Relaxed structures: R-3m Bi2Te3(0001) on I4/mmm Bi2O2Se(101)

6 cells of Bi2Te3(0001) on 4 of Bi2O2Se(101), with [1-210] along [13-1]; the film is strained by +1.7% and −2.3% in the plane and +0.4% along its normal. The learned potential PET-MAD placed the film on the substrate, for up to three pairs of terminations. DFT then relaxed up to 6 Å on each side of the interface, with the rest of the substrate held and the rest of the film rigid, and the same atoms of each slab alone.

The interface (84 Bi, 48 O, 24 Se and 54 Te atoms), relaxed in r2SCAN+rVV10:
210
Lattice="-5.8267 6.4131 0 -9.7112 -6.4131 0 0 0 67.2" pbc="T T F"
Bi -9.727 -5.056 7.409
Bi -11.669 1.358 7.409
Bi -7.784 1.358 7.409
Bi -3.9 1.358 7.409
O -11.655 -3.82 7.586
O -7.77 -3.82 7.586
O -9.713 2.593 7.586
O -5.828 2.593 7.586
Se -13.59 -0.577 8.51
Se -9.706 -0.577 8.51
Se -5.821 -0.577 8.51
Se -1.937 -0.577 8.51
O -9.712 -4.182 9.389
O -11.654 2.232 9.389
O -7.77 2.232 9.389
O -3.885 2.232 9.389
Bi -11.656 -2.987 9.598
Bi -7.772 -2.987 9.598
Bi -9.714 3.426 9.598
Bi -5.829 3.426 9.598
Bi -9.712 -5.953 10.984
Bi -11.654 0.46 10.984
Bi -7.77 0.46 10.984
Bi -3.885 0.46 10.984
O -7.769 -4.659 11.269
O -9.711 1.754 11.269
O -5.827 1.754 11.269
O -1.942 1.754 11.269
Se -13.596 -1.707 12.19
Se -9.711 -1.707 12.19
Se -5.827 -1.707 12.19
Se -7.769 4.706 12.19
O -9.711 -5.208 13.115
O -11.653 1.205 13.115
O -7.769 1.205 13.115
O -3.884 1.205 13.115
Bi -11.653 -4.006 13.497
Bi -7.769 -4.006 13.497
Bi -9.711 2.407 13.497
Bi -5.827 2.407 13.497
Bi -11.653 -0.585 14.584
Bi -7.769 -0.585 14.584
Bi -3.884 -0.585 14.584
Bi -5.827 5.828 14.584
O -13.596 0.617 14.966
O -9.711 0.617 14.966
O -5.827 0.617 14.966
O -1.942 0.617 14.966
Se -9.711 -2.884 15.892
Se -5.827 -2.884 15.892
Se -7.769 3.529 15.892
Se -3.884 3.529 15.892
O -9.711 -6.385 16.817
O -11.653 0.029 16.817
O -7.769 0.029 16.817
O -3.884 0.029 16.817
Bi -13.596 1.231 17.199
Bi -9.711 1.231 17.199
Bi -5.827 1.231 17.199
Bi -1.942 1.231 17.199
Bi -11.653 -1.762 18.286
Bi -7.769 -1.762 18.286
Bi -3.884 -1.762 18.286
Bi -5.827 4.652 18.286
O -13.596 -0.56 18.668
O -9.711 -0.56 18.668
O -5.827 -0.56 18.668
O -1.942 -0.56 18.668
Se -9.711 -4.06 19.594
Se -11.653 2.353 19.594
Se -7.769 2.353 19.594
Se -3.884 2.353 19.594
O -11.653 -1.148 20.519
O -7.769 -1.148 20.519
O -3.884 -1.148 20.519
O -5.827 5.265 20.519
Bi -13.596 0.054 20.901
Bi -9.711 0.054 20.901
Bi -5.827 0.054 20.901
Bi -1.942 0.054 20.901
Bi -11.653 -2.938 21.988
Bi -7.769 -2.938 21.988
Bi -9.711 3.475 21.988
Bi -5.827 3.475 21.988
O -13.596 -1.736 22.37
O -9.711 -1.736 22.37
O -5.827 -1.736 22.37
O -7.769 4.677 22.37
Se -9.71 -5.263 23.258
Se -11.653 1.151 23.272
Se -7.777 1.15 23.268
Se -3.892 1.151 23.255
O -11.648 -2.285 24.221
O -7.772 -2.295 24.227
O -3.894 -2.289 24.22
O -5.828 4.135 24.215
Bi -13.597 -0.995 24.487
Bi -9.706 -1.009 24.497
Bi -5.825 -1.003 24.499
Bi -1.947 -0.989 24.489
Bi -11.662 -3.954 25.887
Bi -7.771 -3.948 25.915
Bi -9.716 2.476 25.898
Bi -5.839 2.471 25.868
O -9.71 -2.782 26.105
O -5.826 -2.769 26.108
O -3.893 3.638 26.068
O -7.78 3.652 26.072
Se -9.717 -6.371 27.007
Se -3.902 0.028 26.991
Se -11.651 0.02 27.081
Se -7.778 0.006 27.06
O -11.682 -3.164 27.89
O -7.759 -3.159 27.931
O -9.692 3.273 27.911
O -5.85 3.267 27.866
Bi -13.613 -1.899 28.068
Bi -9.732 -1.912 28.107
Bi -5.848 -1.891 28.109
Bi -7.786 4.534 28.074
Te -9.085 -5.385 30.992
Te -3.592 -0.032 31.043
Te -10.704 2.084 31.013
Te -7.79 -1.075 31.126
Te -6.485 3.144 31.109
Te -11.966 -2.154 31.168
Bi -7.279 -3.621 32.736
Bi -1.744 1.715 32.791
Bi -8.927 3.884 32.754
Bi -4.72 4.992 32.812
Bi -10.202 -0.341 32.86
Bi -5.96 0.675 32.855
Te -9.699 -2.874 34.841
Te -1.295 -0.735 34.845
Te -4.181 2.484 34.841
Te -5.5 -1.812 34.852
Te -12.622 0.344 34.851
Te -8.391 1.421 34.86
Bi -9.219 -5.352 36.901
Bi -12.132 -2.145 36.901
Bi -7.924 -1.076 36.901
Bi -3.715 -0.007 36.901
Bi -10.837 2.13 36.901
Bi -6.629 3.199 36.901
Te -7.409 -3.564 38.625
Te -10.322 -0.357 38.625
Te -6.114 0.712 38.625
Te -1.906 1.78 38.625
Te -9.028 3.918 38.625
Te -4.819 4.987 38.625
Te -9.701 -2.873 41.656
Te -5.493 -1.804 41.656
Te -1.285 -0.735 41.656
Te -12.614 0.333 41.656
Te -8.406 1.402 41.656
Te -4.198 2.471 41.656
Bi -9.188 -5.36 43.38
Bi -12.102 -2.153 43.38
Bi -7.894 -1.084 43.38
Bi -3.685 -0.015 43.38
Bi -10.807 2.122 43.38
Bi -6.599 3.191 43.38
Te -7.368 -3.575 45.427
Te -10.281 -0.368 45.427
Te -6.073 0.701 45.427
Te -1.865 1.77 45.427
Te -8.986 3.907 45.427
Te -4.778 4.976 45.427
Bi -9.758 -2.858 47.472
Bi -5.55 -1.789 47.472
Bi -1.342 -0.72 47.472
Bi -12.671 0.349 47.472
Bi -8.463 1.418 47.472
Bi -4.255 2.487 47.472
Te -9.243 -5.345 49.197
Te -12.157 -2.139 49.197
Te -7.949 -1.07 49.197
Te -3.74 -0.001 49.197
Te -10.862 2.137 49.197
Te -6.654 3.206 49.197
Te -7.327 -3.586 52.227
Te -10.24 -0.379 52.227
Te -6.032 0.69 52.227
Te -1.824 1.759 52.227
Te -8.946 3.896 52.227
Te -4.737 4.965 52.227
Bi -9.728 -2.866 53.952
Bi -5.52 -1.797 53.952
Bi -1.312 -0.728 53.952
Bi -12.641 0.341 53.952
Bi -8.433 1.41 53.952
Bi -4.225 2.479 53.952
Te -9.235 -5.354 55.994
Te -12.148 -2.147 55.994
Te -7.94 -1.078 55.994
Te -3.732 -0.009 55.994
Te -10.854 2.128 55.994
Te -6.645 3.197 55.994
Bi -7.444 -3.564 58.063
Bi -10.358 -0.358 58.063
Bi -6.149 0.711 58.063
Bi -1.941 1.78 58.063
Bi -9.063 3.918 58.063
Bi -4.855 4.987 58.063
Te -9.856 -2.844 59.777
Te -5.648 -1.775 59.777
Te -1.44 -0.706 59.777
Te -12.769 0.363 59.777
Te -8.561 1.432 59.777
Te -4.353 2.501 59.777

The strained slab of R-3m Bi2Te3(0001) alone (36 Bi and 54 Te atoms), relaxed in r2SCAN+rVV10:
90
Lattice="-5.8267 6.4131 0 -9.7112 -6.4131 0 0 0 43.2" pbc="T T F"
Te -9.102 -5.372 7.257
Te -12.016 -2.165 7.258
Te -7.807 -1.096 7.257
Te -3.598 -0.027 7.257
Te -10.72 2.111 7.257
Te -6.512 3.18 7.257
Bi -7.303 -3.584 8.971
Bi -10.216 -0.377 8.971
Bi -6.008 0.692 8.971
Bi -1.799 1.761 8.971
Bi -8.921 3.899 8.971
Bi -4.713 4.967 8.971
Te -9.718 -2.861 11.022
Te -5.51 -1.792 11.021
Te -1.302 -0.723 11.022
Te -12.631 0.345 11.022
Te -8.423 1.414 11.022
Te -4.215 2.483 11.022
Bi -9.235 -5.347 13.073
Bi -12.149 -2.14 13.073
Bi -7.94 -1.071 13.073
Bi -3.732 -0.003 13.073
Bi -10.854 2.135 13.073
Bi -6.646 3.204 13.073
Te -7.426 -3.559 14.797
Te -10.339 -0.353 14.797
Te -6.131 0.716 14.797
Te -1.923 1.785 14.797
Te -9.044 3.923 14.797
Te -4.836 4.992 14.797
Te -9.718 -2.868 17.828
Te -5.509 -1.8 17.828
Te -1.301 -0.731 17.828
Te -12.631 0.338 17.828
Te -8.423 1.407 17.828
Te -4.215 2.476 17.828
Bi -9.205 -5.355 19.552
Bi -12.118 -2.148 19.552
Bi -7.91 -1.08 19.552
Bi -3.702 -0.011 19.552
Bi -10.824 2.127 19.552
Bi -6.615 3.196 19.552
Te -7.384 -3.57 21.599
Te -10.298 -0.363 21.599
Te -6.09 0.706 21.599
Te -1.881 1.774 21.599
Te -9.003 3.912 21.599
Te -4.795 4.981 21.599
Bi -9.775 -2.853 23.645
Bi -5.567 -1.784 23.645
Bi -1.358 -0.715 23.645
Bi -12.688 0.354 23.645
Bi -8.48 1.423 23.645
Bi -4.272 2.491 23.645
Te -9.26 -5.341 25.369
Te -12.173 -2.134 25.369
Te -7.965 -1.065 25.369
Te -3.757 0.004 25.369
Te -10.879 2.141 25.369
Te -6.67 3.21 25.369
Te -7.344 -3.581 28.399
Te -10.257 -0.374 28.399
Te -6.049 0.694 28.399
Te -1.841 1.763 28.399
Te -8.962 3.901 28.399
Te -4.754 4.97 28.399
Bi -9.745 -2.861 30.124
Bi -5.536 -1.792 30.124
Bi -1.328 -0.723 30.124
Bi -12.658 0.346 30.124
Bi -8.45 1.414 30.124
Bi -4.242 2.483 30.124
Te -9.252 -5.349 32.166
Te -12.165 -2.142 32.166
Te -7.957 -1.073 32.166
Te -3.749 -0.005 32.166
Te -10.87 2.133 32.166
Te -6.662 3.202 32.166
Bi -7.461 -3.559 34.236
Bi -10.374 -0.353 34.236
Bi -6.166 0.716 34.236
Bi -1.958 1.785 34.236
Bi -9.08 3.923 34.236
Bi -4.871 4.991 34.236
Te -9.873 -2.839 35.949
Te -5.665 -1.77 35.949
Te -1.456 -0.701 35.949
Te -12.786 0.368 35.949
Te -8.578 1.436 35.949
Te -4.37 2.505 35.949
